Relaxed structures: Im-3m V(110) on Fm-3m VH2(111)

6 cells of V(110) on 5 of VH2(111), with [1-1-1] along [1-21]; the film is strained by +1.3% and −0.7% in the plane and −0.3% along its normal. The learned potential PET-MAD placed the film on the substrate, for up to three pairs of terminations. DFT then relaxed up to 6 Å on each side of the interface, with the rest of the substrate held and the rest of the film rigid, and the same atoms of each slab alone.

The interface (H40V56), relaxed in r2SCAN+rVV10:
96
Lattice="0 5.1216 0 -7.3924 -2.5608 0 0 0 33.6" pbc="T T F"
H -4.435 -0.864 6.54
H -5.914 1.697 6.54
H -2.957 1.697 6.54
H 0 1.697 6.54
H -1.478 4.258 6.54
V -5.913 -0.009 7.308
V -2.956 -0.008 7.308
V -7.391 2.552 7.308
V -4.434 2.552 7.308
V -1.477 2.552 7.308
H -5.915 -1.716 7.834
H -4.437 0.845 7.834
H -1.48 0.845 7.834
H -2.958 3.406 7.834
H -0.001 3.406 7.834
H -5.916 -0.002 9.048
H -2.959 -0.002 9.048
H -4.437 2.558 9.048
H -1.48 2.558 9.048
H -0.002 5.119 9.048
V -5.916 -1.708 9.656
V -4.438 0.853 9.656
V -1.481 0.853 9.656
V -2.959 3.413 9.656
V -0.003 3.413 9.656
H -4.438 -0.856 10.247
H -5.916 1.705 10.247
H -2.96 1.705 10.247
H -0.003 1.705 10.247
H -1.481 4.265 10.247
H -5.919 -1.719 11.462
H -4.437 0.842 11.458
H -7.388 0.856 11.46
H -1.477 0.85 11.454
H -2.951 3.406 11.458
V -4.435 -0.875 12.043
V -0.004 1.71 12.046
V -5.911 1.7 12.075
V -2.956 1.7 12.052
V -1.475 4.268 12.053
H -2.963 -0.01 12.633
H -5.911 -0.013 12.656
H -0.001 0.008 12.668
H -4.433 2.55 12.673
H -1.48 2.559 12.656
H -4.448 -0.87 13.858
H -2.943 1.639 13.866
H -5.958 1.72 13.869
H -0.023 1.76 13.859
H -1.403 4.258 13.869
V -7.377 -2.48 14.52
V -2.901 -0.088 14.46
V -5.943 0.039 14.49
V -4.45 2.484 14.498
V -1.511 2.559 14.509
H -2.998 3.356 15.031
H -5.868 -1.677 15.062
H -4.474 0.829 15.321
H -1.523 0.849 15.468
H -7.369 0.938 15.474
V -5.689 -1.202 16.79
V -3.234 0.68 16.751
V -5.703 1.402 16.766
V -0.67 2.131 16.761
V -3.237 3.223 16.8
V -0.844 4.69 16.753
V -6.926 -2.027 18.907
V -4.459 -0.302 18.905
V -6.903 0.535 18.891
V -1.994 1.405 18.902
V -4.466 2.262 18.895
V -2.01 3.969 18.868
V -0.76 4.802 20.943
V -5.688 -1.165 20.975
V -3.235 0.553 20.95
V -5.698 1.401 20.955
V -0.757 2.239 20.962
V -3.233 3.111 20.963
V -6.929 -2.024 23.045
V -4.465 -0.316 23.045
V -6.929 0.537 23.045
V -2.001 1.391 23.045
V -4.465 2.244 23.045
V -2.001 3.951 23.045
V -5.7 -1.176 25.174
V -3.236 0.531 25.174
V -5.7 1.385 25.174
V -0.772 2.238 25.174
V -3.236 3.092 25.174
V -0.772 4.799 25.174
V -6.933 -2.034 27.131
V -4.469 -0.327 27.131
V -6.933 0.526 27.131
V -2.005 1.38 27.131
V -4.469 2.233 27.131
V -2.005 3.941 27.131

The strained slab of Im-3m V(110) alone (V36), relaxed in r2SCAN+rVV10:
36
Lattice="0 5.1216 0 -7.3924 -2.5608 0 0 0 24" pbc="T T F"
V -5.699 -1.184 6.879
V -3.229 0.526 6.877
V -5.695 1.377 6.878
V -0.769 2.229 6.877
V -3.232 3.084 6.878
V -0.767 4.79 6.879
V -6.928 -2.031 8.834
V -4.465 -0.325 8.834
V -6.928 0.529 8.835
V -2 1.382 8.833
V -4.464 2.236 8.834
V -2.001 3.943 8.835
V -5.692 -1.173 10.963
V -3.228 0.534 10.964
V -5.692 1.388 10.964
V -0.765 2.243 10.964
V -3.229 3.095 10.964
V -0.764 4.802 10.963
V -6.925 -2.026 13.037
V -4.461 -0.319 13.037
V -6.925 0.535 13.037
V -1.997 1.388 13.037
V -4.461 2.242 13.037
V -1.997 3.949 13.037
V -5.696 -1.178 15.166
V -3.232 0.529 15.166
V -5.696 1.383 15.166
V -0.768 2.236 15.166
V -3.232 3.09 15.166
V -0.768 4.797 15.166
V -6.929 -2.037 17.123
V -4.465 -0.33 17.123
V -6.929 0.524 17.123
V -2.001 1.378 17.123
V -4.465 2.231 17.123
V -2.001 3.938 17.123
